Relaxed structures from a DFT study of the aqueous equilibrium [Co(H2O)6]²⁺ + CN⁻ ⇌ [Co(CN)(H2O)5]⁺ + H2O; ligand, in any protonation state: cyanide

They can include metastable forms and fragments. Learned potentials proposed many of the starting structures.

A dissolved species (1 C, 1 Co, 10 H, 1 N and 5 O atoms, charge +1, quartet), relaxed in B3LYP-D4 in a continuum of water:
18
pbc="F F F"
Co 0.009 0.121 0.155
C -0.447 0.898 2.023
N -0.707 1.33 3.079
O -1.554 -1.349 0.09
O 1.662 1.503 -0.063
O 0.494 -0.575 -1.829
O -1.304 1.497 -0.874
O 1.469 -1.317 0.8
H -1.271 -2.249 -0.139
H -2.057 -1.438 0.916
H 2.036 1.549 -0.958
H 1.467 2.422 0.181
H 1.229 -1.207 -1.876
H -0.236 -0.993 -2.314
H -1.713 2.169 -0.305
H -2.041 1.076 -1.345
H 1.777 -1.194 1.713
H 1.187 -2.245 0.746

A dissolved species (1 C, 1 Co, 8 H, 1 N and 4 O atoms, charge +1, quartet), relaxed in B3LYP-D4 in a continuum of water:
15
pbc="F F F"
Co 0.231 -0.039 0.118
C 1.127 -1.679 0.911
N 1.651 -2.611 1.383
O 1.149 1.47 1.238
O 0.811 0.869 -1.631
O -0.811 -1.375 -1.329
O -1.681 0.492 0.651
H -1.621 -1.004 -1.718
H -1.814 0.892 1.526
H 1.652 1.356 -1.632
H 0.766 2.36 1.165
H 0.791 0.349 -2.451
H -2.4 -0.15 0.525
H -1.08 -2.226 -0.949
H 1.228 1.297 2.191

A dissolved species (1 C, 1 Co, 10 H, 1 N and 5 O atoms, charge +1, quartet), relaxed in B3LYP-D4 in a continuum of water:
18
pbc="F F F"
Co 0.148 -0.051 0.11
C 1.791 -0.85 1.089
N 2.717 -1.307 1.64
O 0.096 1.841 1.113
O -1.568 0.757 -0.935
O -1.349 -0.905 1.382
O -0.071 -1.75 -1.209
O 1.432 0.898 -1.357
H 0.901 2.058 1.61
H -0.635 1.954 1.743
H -1.796 0.292 -1.756
H -1.486 1.692 -1.185
H -1.032 -1.222 2.243
H -2.108 -0.331 1.577
H -0.838 -2.31 -1.003
H 0.69 -2.352 -1.217
H 2.141 0.338 -1.711
H 0.966 1.247 -2.134

A dissolved species with 12 outer waters (1 C, 1 Co, 34 H, 1 N and 17 O atoms, charge +1, quartet), relaxed in B3LYP-D4 in a continuum of water:
54
pbc="F F F"
Co -0.16 -0.286 0.091
C 1.441 -1.08 1.183
N 2.383 -1.421 1.789
O -0.059 1.58 1.204
O -1.807 0.641 -1.03
O -1.648 -1.018 1.486
O -0.444 -2.05 -1.148
O 1.188 0.49 -1.359
H 0.552 1.488 1.972
H -0.931 1.822 1.616
H -1.981 0.109 -1.841
H -1.595 1.547 -1.373
H -1.421 -0.75 2.412
H -2.531 -0.616 1.311
H -0.902 -2.746 -0.615
H 0.432 -2.438 -1.423
H 2.059 0.039 -1.46
H 0.83 0.628 -2.271
O 1.45 1.042 3.464
H 2.058 0.341 3.168
H 1.978 1.658 3.995
O 4.967 -1.249 0.645
H 4.149 -1.325 1.19
H 5.423 -0.465 0.987
O 3.568 -0.855 -1.665
H 4.157 -0.947 -0.872
H 4.142 -0.602 -2.403
O -1.822 -3.621 0.608
H -1.276 -4.245 1.11
H -1.81 -2.787 1.131
O 1.935 -3.051 -1.885
H 2.573 -2.296 -1.869
H 1.934 -3.365 -2.802
O -3.812 0.51 0.768
H -4.704 0.285 0.468
H -3.255 0.637 -0.039
O -1.108 3.013 -2.154
H -1.767 3.707 -2.306
H -0.433 3.395 -1.533
O 0.029 1.036 -3.788
H -0.651 0.331 -3.776
H -0.416 1.811 -3.384
O -1.061 -0.012 3.951
H -0.136 0.326 3.939
H -1.164 -0.502 4.781
O -2.369 2.076 2.565
H -3.032 1.611 2.012
H -2.087 1.403 3.219
O -1.811 -1.012 -3.229
H -1.348 -1.599 -2.581
H -2.54 -1.526 -3.606
O 0.712 3.759 -0.299
H 0.508 2.979 0.273
H 1.611 3.601 -0.625
